Relaxed structures from a DFT study of one Co atom on free-standing pristine monolayer 1H-WS2

They can include metastable forms and reference structures, such as a clean host or a free molecule. Learned potentials proposed many of the starting structures, and made any amorphous part.

A slab (CoS54W27, net moment 3 μB), relaxed in r2SCAN+rVV10:
82
Lattice="14.2655 8.2362 0 -14.2655 8.2362 0 0 0 17" pbc="T T F"
S -3.168 3.655 6.449
S 0.001 3.66 6.446
S 3.172 3.66 6.442
S 6.343 3.661 6.441
S -7.928 6.403 6.44
S -4.756 6.403 6.439
S -1.585 6.402 6.441
S 1.586 6.407 6.439
S 4.757 6.407 6.439
S 7.93 6.406 6.449
S -6.342 9.149 6.439
S -3.169 9.149 6.442
S -9.512 9.152 6.443
S -0.002 9.151 6.443
S 3.171 9.154 6.441
S 6.345 9.153 6.446
S -4.755 11.895 6.446
S 4.749 11.899 6.446
S 7.925 11.891 6.446
S 1.587 0.917 6.452
S 9.516 9.147 6.457
S 12.686 9.146 6.47
S -1.585 11.893 6.452
S 1.578 11.901 6.45
S -3.163 14.639 6.47
S -0.015 14.65 6.482
S 3.161 14.645 6.45
W -3.172 1.832 8.024
W 0.016 1.839 8.021
W 3.174 1.834 8.012
W -4.757 4.577 8.006
W -1.584 4.577 8.01
W 1.589 4.58 8.005
W 4.757 4.577 8.004
W -12.675 7.343 8.021
W -9.509 7.321 8.006
W -6.342 7.319 8.002
W -3.171 7.318 8.004
W 0 7.32 8.004
W 3.171 7.322 8.002
W 6.338 7.321 8.006
W 9.508 7.322 8.024
W 12.661 7.332 8.023
W -7.925 10.066 8.004
W -4.758 10.06 8.005
W -1.587 10.06 8.013
W 1.585 10.063 8.006
W 4.755 10.067 8.007
W 7.927 10.065 8.016
W -6.341 12.809 8.01
W -3.169 12.793 8.021
W -0.016 12.795 8.021
W 3.165 12.814 8.013
W 6.339 12.811 8.007
S 1.595 0.926 9.587
S -6.342 3.663 9.573
S -3.175 3.673 9.575
S 0.009 3.676 9.575
S 3.174 3.667 9.57
S 6.338 3.659 9.569
S -11.086 6.41 9.574
S -7.924 6.405 9.569
S -4.758 6.407 9.568
S -1.585 6.408 9.569
S 1.587 6.409 9.567
S 4.753 6.406 9.568
S 7.912 6.403 9.574
S -6.343 9.147 9.567
S -3.175 9.143 9.57
S 0.002 9.145 9.57
S 3.171 9.149 9.569
S -9.505 9.152 9.57
S 6.337 9.15 9.572
S 9.51 9.151 9.589
S -4.765 11.88 9.575
S -1.59 11.881 9.587
S 1.586 11.885 9.575
S 4.754 11.897 9.571
S 0.051 14.612 9.639
S -1.57 0.998 9.65
S -3.234 14.587 9.65
Co 12.624 7.353 10.561

A slab (CoS54W27, net moment 1 μB), relaxed in r2SCAN+rVV10:
82
Lattice="14.2655 8.2362 0 -14.2655 8.2362 0 0 0 17" pbc="T T F"
S -1.588 0.916 6.134
S 1.587 0.915 6.134
S -6.345 3.662 6.145
S -3.177 3.658 6.143
S -0.001 3.663 6.137
S 3.175 3.658 6.143
S 6.343 3.662 6.144
S -11.094 6.404 6.14
S -7.928 6.408 6.145
S -4.758 6.406 6.144
S -1.587 6.402 6.144
S 1.585 6.403 6.144
S 4.756 6.406 6.143
S 7.927 6.408 6.144
S 11.092 6.404 6.138
S -3.171 9.149 6.143
S -0.001 9.147 6.144
S 3.169 9.15 6.143
S -9.51 9.157 6.143
S -6.34 9.151 6.144
S 6.338 9.152 6.144
S 9.508 9.157 6.143
S -4.753 11.897 6.144
S -1.581 11.892 6.143
S 1.58 11.893 6.143
S 4.751 11.897 6.145
S 0 14.64 6.134
W -3.172 1.831 7.703
W 0 1.831 7.695
W 3.17 1.831 7.702
W -7.929 4.577 7.708
W -4.759 4.577 7.708
W -1.588 4.571 7.706
W 1.587 4.571 7.706
W 4.758 4.577 7.707
W 7.927 4.577 7.707
W -12.681 7.32 7.698
W -9.514 7.325 7.707
W -6.342 7.322 7.708
W -3.172 7.32 7.707
W -0.001 7.317 7.707
W 3.17 7.319 7.707
W 6.34 7.322 7.707
W 9.512 7.325 7.707
W 12.679 7.32 7.696
W -7.923 10.068 7.708
W -4.755 10.066 7.707
W -1.586 10.062 7.707
W 1.584 10.062 7.707
W 4.753 10.066 7.708
W 7.921 10.068 7.708
W -3.166 12.811 7.706
W -0.001 12.81 7.702
W 3.164 12.811 7.707
S -1.553 0.896 9.283
S 1.553 0.897 9.285
S -6.344 3.662 9.271
S -3.174 3.659 9.272
S -0.001 3.657 9.271
S 3.173 3.66 9.271
S 6.343 3.662 9.271
S -11.098 6.407 9.272
S -7.929 6.408 9.27
S -4.757 6.407 9.272
S -1.586 6.401 9.269
S 1.585 6.401 9.269
S 4.755 6.407 9.271
S 7.928 6.408 9.27
S 11.097 6.407 9.271
S -3.171 9.149 9.272
S -0.001 9.147 9.271
S 3.169 9.149 9.272
S -9.51 9.155 9.272
S -6.34 9.151 9.272
S 6.338 9.151 9.272
S 9.509 9.154 9.272
S -4.752 11.898 9.27
S -1.584 11.893 9.271
S 1.581 11.893 9.271
S 4.751 11.897 9.27
S -0.001 14.675 9.287
Co -0.024 0.034 10.866

A slab (CoS54W27, net moment 1 μB), relaxed in r2SCAN+rVV10:
82
Lattice="14.2655 8.2362 0 -14.2655 8.2362 0 0 0 17" pbc="T T F"
S -6.323 3.652 6.442
S -11.08 6.4 6.449
S -7.91 6.397 6.441
S -4.737 6.394 6.443
S -1.566 6.387 6.45
S 1.602 6.387 6.45
S 4.774 6.394 6.443
S 7.946 6.397 6.441
S -9.492 9.142 6.446
S -6.32 9.141 6.438
S -3.149 9.14 6.44
S 0.018 9.135 6.445
S 3.185 9.14 6.44
S 6.357 9.141 6.438
S 9.528 9.142 6.446
S -7.906 11.888 6.442
S -4.735 11.887 6.439
S -1.562 11.889 6.446
S 1.599 11.889 6.446
S 4.772 11.887 6.439
S -3.149 14.636 6.449
S -1.565 0.913 6.47
S 0.018 3.633 6.482
S -3.155 3.652 6.451
S 3.191 3.652 6.451
S -12.664 9.149 6.47
S 0.018 14.639 6.457
W -3.167 1.83 8.021
W 0.018 1.797 8.023
W -7.909 4.566 8.004
W -4.743 4.566 8.012
W -1.589 4.56 8.02
W 1.626 4.56 8.02
W 4.779 4.566 8.012
W -9.49 7.311 8.01
W -6.322 7.311 8.003
W -3.154 7.312 8.006
W 0.018 7.305 8.012
W 3.19 7.312 8.006
W 6.359 7.312 8.004
W 9.527 7.311 8.01
W -11.062 10.067 8.021
W -7.901 10.057 8.004
W -4.735 10.056 8.002
W -1.566 10.055 8.006
W 1.602 10.055 8.006
W 4.772 10.056 8.002
W 7.937 10.057 8.005
W -6.32 12.802 8.004
W -3.153 12.799 8.006
W 0.018 12.804 8.016
W 3.189 12.799 8.006
W -1.567 15.544 8.024
W 1.603 15.544 8.024
S -3.167 3.654 9.587
S 0.018 3.711 9.639
S 3.204 3.654 9.587
S -7.905 6.395 9.569
S -4.741 6.401 9.57
S -1.576 6.402 9.574
S 1.612 6.402 9.574
S 4.777 6.4 9.57
S 7.941 6.395 9.569
S -12.582 9.113 9.649
S -9.474 9.141 9.575
S -6.317 9.141 9.567
S -3.153 9.143 9.568
S 0.018 9.14 9.571
S 3.189 9.143 9.568
S 6.354 9.141 9.567
S 9.51 9.141 9.575
S 12.619 9.113 9.65
S -7.899 11.887 9.57
S -4.737 11.884 9.567
S -1.569 11.884 9.572
S 1.605 11.884 9.572
S 4.774 11.884 9.567
S 7.935 11.887 9.57
S -3.16 14.621 9.574
S 0.018 14.632 9.588
S 3.197 14.621 9.574
Co 0.019 1.756 10.562

A slab (CoS54W27, net moment 3 μB), relaxed in r2SCAN+rVV10:
82
Lattice="14.2655 8.2362 0 -14.2655 8.2362 0 0 0 17" pbc="T T F"
S -6.347 3.664 6.588
S -3.168 3.665 6.611
S 3.164 3.657 6.623
S 6.345 3.665 6.6
S -11.116 6.417 6.642
S -7.935 6.413 6.597
S -4.757 6.411 6.588
S -1.582 6.39 6.607
S 1.581 6.386 6.61
S 4.756 6.402 6.596
S 7.94 6.41 6.606
S -0.002 9.144 6.601
S 3.165 9.144 6.592
S 6.334 9.149 6.588
S 9.507 9.146 6.611
S -9.517 9.154 6.619
S -6.337 9.159 6.592
S -3.166 9.151 6.596
S -4.741 11.909 6.61
S -1.586 11.903 6.623
S 1.579 11.9 6.619
S 4.743 11.901 6.598
S -1.575 0.909 6.719
S 1.563 0.91 6.722
S -0.001 3.624 6.659
S 11.126 6.424 6.659
S -0.007 14.664 6.723
W 3.197 1.848 8.201
W -3.212 1.854 8.185
W -7.928 4.577 8.155
W -4.768 4.587 8.156
W -1.592 4.577 8.19
W 1.588 4.574 8.194
W 4.763 4.581 8.168
W 7.929 4.578 8.168
W -9.503 7.319 8.182
W -6.34 7.326 8.154
W -3.172 7.32 8.158
W -0.001 7.316 8.168
W 3.171 7.316 8.161
W 6.34 7.322 8.158
W 9.505 7.325 8.19
W -7.914 10.07 8.164
W -4.751 10.067 8.161
W -1.586 10.056 8.169
W 1.587 10.054 8.164
W 4.75 10.063 8.154
W 7.909 10.071 8.156
W -3.168 12.809 8.194
W -0.002 12.778 8.202
W 3.175 12.805 8.183
W -0.013 1.837 8.288
W -12.648 7.302 8.266
W 12.667 7.327 8.288
S -6.351 3.666 9.718
S -3.206 3.695 9.74
S 6.348 3.663 9.73
S -7.909 6.401 9.726
S -4.762 6.414 9.719
S -1.592 6.417 9.735
S 1.588 6.417 9.737
S 4.76 6.413 9.725
S 7.912 6.405 9.735
S -3.174 9.143 9.725
S 0.001 9.142 9.73
S 3.175 9.143 9.723
S -9.469 9.154 9.744
S -6.331 9.151 9.723
S 6.329 9.152 9.719
S 9.462 9.164 9.74
S -4.764 11.888 9.737
S 1.603 11.859 9.745
S 4.767 11.884 9.726
S -0.003 3.695 9.788
S 3.195 3.688 9.753
S -11.046 6.377 9.778
S 11.062 6.39 9.788
S -1.597 11.861 9.753
S -1.758 1.014 9.892
S -12.534 9.184 9.882
S 0.043 14.499 9.881
Co -0.046 0.027 10.412

A slab (CoS54W27, net moment 3 μB), relaxed in r2SCAN+rVV10:
82
Lattice="14.2655 8.2362 0 -14.2655 8.2362 0 0 0 17" pbc="T T F"
S 1.581 0.916 6.698
S -3.168 3.648 6.68
S -0.002 3.648 6.68
S -6.344 3.666 6.665
S 3.174 3.666 6.665
S 6.356 3.673 6.68
S -11.101 6.41 6.698
S -7.923 6.415 6.665
S -4.752 6.408 6.665
S -1.585 6.404 6.671
S 1.583 6.408 6.665
S 4.753 6.415 6.665
S 7.932 6.411 6.698
S 12.681 9.128 6.73
S -9.504 9.16 6.67
S -6.326 9.167 6.68
S -3.167 9.163 6.699
S -0.002 9.163 6.699
S 3.156 9.167 6.68
S 6.334 9.16 6.67
S 9.515 9.152 6.698
S -4.73 11.917 6.73
S 1.56 11.917 6.73
S 4.74 11.909 6.68
S -1.585 11.926 6.829
S -3.149 14.636 6.829
S -0.02 14.636 6.829
W 3.182 1.846 8.238
W -7.925 4.585 8.23
W -4.758 4.579 8.231
W -1.585 4.577 8.238
W 1.589 4.579 8.231
W 4.755 4.585 8.23
W -9.496 7.331 8.238
W -6.336 7.324 8.23
W -3.173 7.312 8.238
W 0.003 7.312 8.238
W 3.167 7.324 8.231
W 6.326 7.331 8.238
W -7.922 10.074 8.238
W 4.752 10.074 8.238
W 7.915 10.082 8.238
W -3.173 1.839 8.268
W 0.004 1.839 8.268
W 7.92 4.582 8.268
W -12.643 7.348 8.282
W 9.474 7.348 8.283
W -1.585 10.03 8.283
W -4.757 10.067 8.268
W 1.587 10.067 8.268
W 3.176 12.818 8.268
W 12.681 7.367 8.384
W -3.207 12.796 8.383
W 0.037 12.797 8.384
S 1.618 0.959 9.826
S -6.346 3.675 9.796
S -3.176 3.683 9.808
S 0.007 3.683 9.808
S 3.176 3.675 9.796
S 6.322 3.663 9.807
S -11.045 6.42 9.825
S -7.914 6.412 9.796
S -4.76 6.401 9.796
S -1.585 6.401 9.801
S 1.591 6.402 9.796
S 4.744 6.412 9.796
S 7.875 6.42 9.825
S -6.352 9.143 9.807
S -3.187 9.109 9.826
S 0.018 9.109 9.826
S 3.182 9.143 9.807
S -9.501 9.162 9.8
S 6.331 9.162 9.8
S 9.478 9.195 9.826
S 4.774 11.899 9.807
S -1.585 0.98 9.876
S -4.808 11.872 9.876
S 1.638 11.872 9.876
S 10.928 6.505 9.992
S -1.586 11.714 9.991
S 0.169 14.742 9.994
Co -1.583 13.736 10.335

A slab (CoS54W27, net moment 3 μB), relaxed in r2SCAN+rVV10:
82
Lattice="14.2655 8.2362 0 -14.2655 8.2362 0 0 0 17" pbc="T T F"
S -3.172 3.959 6.842
S -1.598 1.217 6.886
S -6.301 3.646 6.94
S 3.159 3.634 6.935
S 0.017 3.773 6.93
S 7.833 6.286 6.86
S -7.937 6.381 6.933
S 1.623 6.423 6.927
S 4.762 6.364 6.933
S -4.785 6.487 6.928
S -1.551 6.518 6.924
S -9.554 9.11 6.936
S -6.386 9.132 6.926
S 0.06 9.147 6.93
S 3.255 9.107 6.928
S 6.425 9.118 6.941
S -3.175 9.156 6.933
S -7.967 11.832 6.932
S -4.805 11.809 6.91
S -1.549 11.803 6.947
S 1.708 11.788 6.896
S 4.817 11.853 6.936
S -3.18 14.504 6.942
S 3.176 14.587 6.936
S 1.534 0.887 6.951
S 9.671 9.1 7.013
S 0.045 14.497 6.988
W 0.018 1.965 8.5
W -3.111 2.33 8.5
W 4.743 4.535 8.5
W 1.606 4.612 8.5
W -4.763 4.686 8.5
W -1.574 4.733 8.5
W 9.3 7.085 8.5
W -9.525 7.28 8.5
W -6.377 7.333 8.5
W 3.21 7.297 8.5
W 6.35 7.264 8.5
W -3.172 7.365 8.5
W 0.052 7.354 8.5
W 11.588 8.13 8.5
W -11.131 10.037 8.5
W -7.969 10.02 8.5
W -4.797 10.026 8.5
W -1.553 10.017 8.5
W 1.679 10.011 8.5
W 4.83 10.021 8.5
W 8.004 10.048 8.5
W -3.237 12.639 8.5
W 0.169 12.621 8.5
W -6.383 12.733 8.5
W 3.222 12.742 8.5
W 6.376 12.789 8.5
Co -1.476 14.498 8.5
W 1.606 15.51 8.5
S 1.534 0.887 10.049
S 9.671 9.1 9.986
S 0.045 14.497 10.012
S -1.598 1.216 10.114
S -6.301 3.646 10.06
S 3.159 3.634 10.065
S 0.017 3.773 10.07
S 7.833 6.286 10.14
S -7.937 6.381 10.067
S 1.623 6.422 10.073
S 4.762 6.364 10.067
S -4.785 6.487 10.072
S -1.551 6.517 10.076
S -9.554 9.11 10.064
S -6.386 9.132 10.074
S 0.06 9.147 10.07
S 3.255 9.107 10.072
S 6.425 9.117 10.059
S -3.175 9.156 10.067
S -7.967 11.832 10.068
S -4.805 11.809 10.09
S -1.549 11.803 10.053
S 1.707 11.788 10.104
S 4.817 11.853 10.064
S -3.18 14.504 10.057
S 3.176 14.587 10.064
S -3.172 3.959 10.159

A slab (CoS54W27, net moment 3 μB), relaxed in r2SCAN+rVV10:
82
Lattice="14.2655 8.2362 0 -14.2655 8.2362 0 0 0 17" pbc="T T F"
S -0.005 3.628 6.732
S -3.171 3.651 6.7
S 3.161 3.651 6.701
S 6.341 3.66 6.673
S -7.947 6.409 6.682
S -4.764 6.402 6.667
S -1.589 6.384 6.682
S 1.578 6.384 6.682
S 4.754 6.401 6.667
S 7.936 6.409 6.682
S 11.115 6.416 6.732
S -9.522 9.146 6.701
S -3.174 9.144 6.666
S -0.005 9.14 6.672
S 3.163 9.144 6.667
S 9.512 9.146 6.7
S -6.344 9.151 6.667
S 6.333 9.15 6.667
S -4.746 11.903 6.682
S -1.588 11.899 6.7
S 1.578 11.898 6.7
S 4.736 11.903 6.682
S 7.914 11.896 6.672
S 3.14 14.652 6.732
S 1.559 0.899 6.832
S 12.696 9.135 6.832
S -0.005 14.662 6.831
W -4.772 4.582 8.24
W 4.761 4.581 8.24
W 7.923 4.574 8.24
W -6.345 7.321 8.232
W -3.179 7.315 8.232
W -0.005 7.313 8.24
W 3.168 7.315 8.232
W 6.335 7.321 8.233
W -1.593 10.048 8.24
W 1.583 10.047 8.24
W -7.916 10.067 8.24
W -4.757 10.061 8.232
W 4.747 10.06 8.232
W 7.906 10.067 8.24
W 6.332 12.81 8.24
W 3.202 1.847 8.286
W -1.594 4.576 8.27
W 1.583 4.575 8.27
W -9.511 7.318 8.27
W 9.5 7.318 8.27
W 11.053 10.084 8.285
W -3.176 12.803 8.27
W -0.005 12.765 8.284
W 3.167 12.803 8.27
W -0.006 1.87 8.386
W -1.626 15.532 8.386
W 1.617 15.531 8.386
S -3.208 3.696 9.827
S 3.197 3.695 9.828
S 6.344 3.662 9.802
S -7.912 6.399 9.809
S -4.766 6.412 9.798
S -1.597 6.419 9.809
S 1.586 6.419 9.809
S 4.756 6.412 9.798
S 7.902 6.399 9.809
S -6.334 9.148 9.798
S -3.181 9.138 9.798
S -0.005 9.137 9.802
S 3.17 9.137 9.798
S 6.324 9.147 9.798
S -9.466 9.156 9.828
S 9.455 9.156 9.828
S -1.607 11.845 9.827
S 1.597 11.844 9.827
S -4.772 11.879 9.809
S 4.762 11.878 9.809
S 7.911 11.898 9.802
S -0.005 3.718 9.878
S 11.038 6.372 9.878
S 3.218 14.607 9.878
S 1.743 1.006 9.994
S 12.51 9.246 9.996
S -0.003 14.445 9.996
Co -0.008 16.465 10.334

A slab (CoS54W27, net moment 3 μB), relaxed in r2SCAN+rVV10:
82
Lattice="14.2655 8.2362 0 -14.2655 8.2362 0 0 0 17" pbc="T T F"
S 7.665 6.257 6.842
S -1.471 0.992 6.942
S 0.051 3.746 6.91
S 3.163 3.661 6.933
S -3.113 3.799 6.86
S 10.827 6.266 6.886
S -10.94 6.353 6.896
S -7.845 6.353 6.928
S -4.717 6.42 6.933
S 4.669 6.39 6.928
S -1.55 6.473 6.932
S 1.578 6.454 6.926
S -9.477 9.1 6.93
S -6.336 9.109 6.927
S 6.371 9.124 6.94
S -12.582 9.166 6.947
S -3.154 9.173 6.935
S 0.013 9.209 6.936
S 3.186 9.173 6.933
S -8.005 11.81 6.924
S -4.845 11.825 6.93
S 7.996 11.839 6.941
S 1.635 11.918 6.936
S 4.824 11.864 6.936
S 9.635 9.037 7.014
S -1.586 11.954 6.951
S 0.148 14.674 6.988
W 0.115 1.974 8.5
W -3.072 2.129 8.5
W -7.849 4.532 8.5
W -4.702 4.594 8.5
W 1.599 4.631 8.5
W 4.716 4.554 8.5
W -1.538 4.651 8.5
W 9.107 7.019 8.5
W -12.431 7.269 8.5
W -9.416 7.266 8.5
W -6.3 7.297 8.5
W 3.141 7.345 8.5
W 6.241 7.271 8.5
W -3.142 7.351 8.5
W 0.017 7.381 8.5
W 11.434 7.862 8.5
W -7.929 10.004 8.5
W -4.777 10.029 8.5
W 4.792 10.045 8.5
W 7.98 10.007 8.5
W -11.037 10.062 8.5
W -1.578 10.111 8.5
W 1.613 10.098 8.5
W -6.472 12.722 8.5
W -3.278 12.728 8.5
W 0.051 12.816 8.5
W 3.256 12.801 8.5
Co -0.613 15.992 8.5
S 9.635 9.037 9.986
S -1.587 11.954 10.049
S 0.148 14.674 10.012
S -1.471 0.992 10.057
S 0.051 3.746 10.09
S 3.163 3.661 10.067
S -3.113 3.799 10.14
S 10.827 6.266 10.114
S -10.94 6.353 10.104
S -7.845 6.353 10.072
S -4.717 6.42 10.067
S 4.669 6.39 10.072
S -1.551 6.473 10.069
S 1.578 6.454 10.074
S -9.477 9.1 10.07
S -6.336 9.109 10.073
S 6.372 9.124 10.06
S -12.582 9.166 10.053
S -3.154 9.173 10.065
S 0.013 9.209 10.064
S 3.186 9.173 10.067
S -8.005 11.811 10.076
S -4.845 11.825 10.07
S 7.996 11.839 10.059
S 1.635 11.918 10.064
S 4.824 11.864 10.064
S 7.666 6.257 10.158

A slab (CoS54W27, net moment 3 μB), relaxed in r2SCAN+rVV10:
82
Lattice="14.2655 8.2362 0 -14.2655 8.2362 0 0 0 17" pbc="T T F"
S -6.347 3.665 6.6
S -3.166 3.657 6.623
S 3.166 3.665 6.611
S 6.345 3.664 6.587
S -7.942 6.41 6.606
S -4.758 6.402 6.595
S -1.583 6.386 6.61
S 1.58 6.39 6.606
S 4.754 6.411 6.588
S 7.933 6.413 6.597
S 11.114 6.417 6.641
S -9.509 9.146 6.611
S -6.336 9.149 6.588
S -3.167 9.143 6.592
S 0 9.144 6.6
S 3.164 9.151 6.595
S 6.335 9.159 6.592
S 9.514 9.155 6.619
S -4.745 11.901 6.597
S -1.58 11.899 6.619
S 1.584 11.903 6.623
S 4.738 11.91 6.61
S -1.564 0.909 6.722
S 1.573 0.909 6.719
S -0.001 3.623 6.659
S -11.128 6.424 6.659
S 0.005 14.663 6.722
W -3.2 1.848 8.202
W 3.21 1.854 8.185
W -7.931 4.578 8.168
W -4.765 4.581 8.168
W -1.59 4.574 8.194
W 1.589 4.577 8.19
W 4.766 4.587 8.155
W 7.926 4.577 8.154
W -9.507 7.325 8.19
W -6.342 7.322 8.158
W -3.173 7.316 8.16
W -0.001 7.316 8.168
W 3.17 7.32 8.158
W 6.338 7.326 8.153
W 9.501 7.319 8.182
W -7.911 10.071 8.155
W -4.753 10.062 8.153
W -1.589 10.053 8.164
W 1.584 10.056 8.168
W 4.749 10.067 8.16
W 7.911 10.07 8.164
W -3.177 12.805 8.182
W 0 12.778 8.201
W 3.166 12.809 8.194
W 0.011 1.838 8.289
W -12.67 7.327 8.288
W 12.645 7.301 8.266
S 3.204 3.695 9.74
S 6.349 3.666 9.718
S -7.914 6.405 9.735
S -4.762 6.413 9.725
S -1.59 6.417 9.737
S 1.59 6.417 9.735
S 4.76 6.414 9.718
S 7.907 6.401 9.726
S -3.177 9.143 9.722
S -0.003 9.142 9.729
S 3.172 9.143 9.725
S -9.464 9.164 9.74
S -6.331 9.152 9.718
S 6.329 9.151 9.722
S 9.467 9.154 9.744
S -4.769 11.884 9.726
S -1.605 11.858 9.744
S 4.761 11.888 9.737
S 7.916 11.899 9.729
S -3.197 3.688 9.753
S 0.001 3.696 9.788
S -11.065 6.39 9.788
S 11.043 6.376 9.777
S 1.595 11.861 9.753
S 1.756 1.015 9.893
S 12.533 9.184 9.881
S -0.046 14.499 9.881
Co 0.046 0.027 10.413

A slab (CoS54W27, net moment 3 μB), relaxed in r2SCAN+rVV10:
82
Lattice="14.2655 8.2362 0 -14.2655 8.2362 0 0 0 17" pbc="T T F"
S -6.326 3.67 6.442
S -3.155 3.67 6.446
S 0.014 3.666 6.449
S 3.186 3.665 6.446
S 6.362 3.673 6.445
S -11.084 6.416 6.449
S -7.911 6.417 6.439
S -4.74 6.417 6.439
S -1.569 6.412 6.441
S 1.601 6.414 6.439
S 4.773 6.413 6.44
S 7.949 6.419 6.45
S -9.499 9.164 6.446
S -6.325 9.164 6.44
S -3.152 9.162 6.443
S 0.015 9.16 6.442
S 3.188 9.159 6.439
S 6.358 9.162 6.443
S -4.732 11.911 6.45
S 1.601 11.906 6.446
S 4.769 11.908 6.441
S -1.575 0.919 6.47
S 1.595 0.921 6.457
S 11.126 6.424 6.482
S 9.524 9.163 6.451
S -1.569 11.903 6.451
S 0.008 14.649 6.47
W -3.171 1.848 8.021
W 0.018 1.841 8.024
W 3.185 1.839 8.016
W -7.911 4.587 8.004
W -4.743 4.59 8.005
W -1.57 4.587 8.01
W 1.603 4.587 8.006
W 4.772 4.585 8.006
W 7.946 4.588 8.012
W -12.662 7.332 8.024
W -9.492 7.331 8.006
W -6.325 7.332 8.002
W -3.154 7.33 8.004
W 0.017 7.329 8.004
W 3.187 7.329 8.002
W 6.354 7.331 8.006
W 12.717 7.342 8.023
W 9.52 7.353 8.02
W -7.909 10.077 8.006
W -4.74 10.074 8.006
W -1.567 10.071 8.012
W 1.604 10.07 8.005
W 4.771 10.076 8.004
W 7.938 10.08 8.012
W -3.138 12.805 8.02
W 0.015 12.803 8.021
W 3.187 12.82 8.01
S 1.601 0.925 9.588
S -1.585 1.008 9.65
S -6.328 3.677 9.57
S -3.163 3.686 9.575
S 0.021 3.683 9.574
S 3.188 3.673 9.572
S 6.357 3.671 9.571
S -11.066 6.414 9.574
S -7.907 6.416 9.567
S -4.741 6.42 9.567
S -1.569 6.418 9.569
S 1.603 6.417 9.567
S 4.77 6.415 9.568
S 7.932 6.42 9.574
S 11.059 6.385 9.639
S -9.491 9.161 9.572
S -6.325 9.16 9.568
S -3.156 9.155 9.57
S 0.02 9.154 9.57
S 3.189 9.157 9.567
S 6.35 9.162 9.57
S 9.516 9.172 9.587
S -4.74 11.896 9.574
S -1.564 11.891 9.587
S 1.611 11.89 9.575
S 4.773 11.905 9.569
S 0.08 14.597 9.65
Co 12.751 7.362 10.562
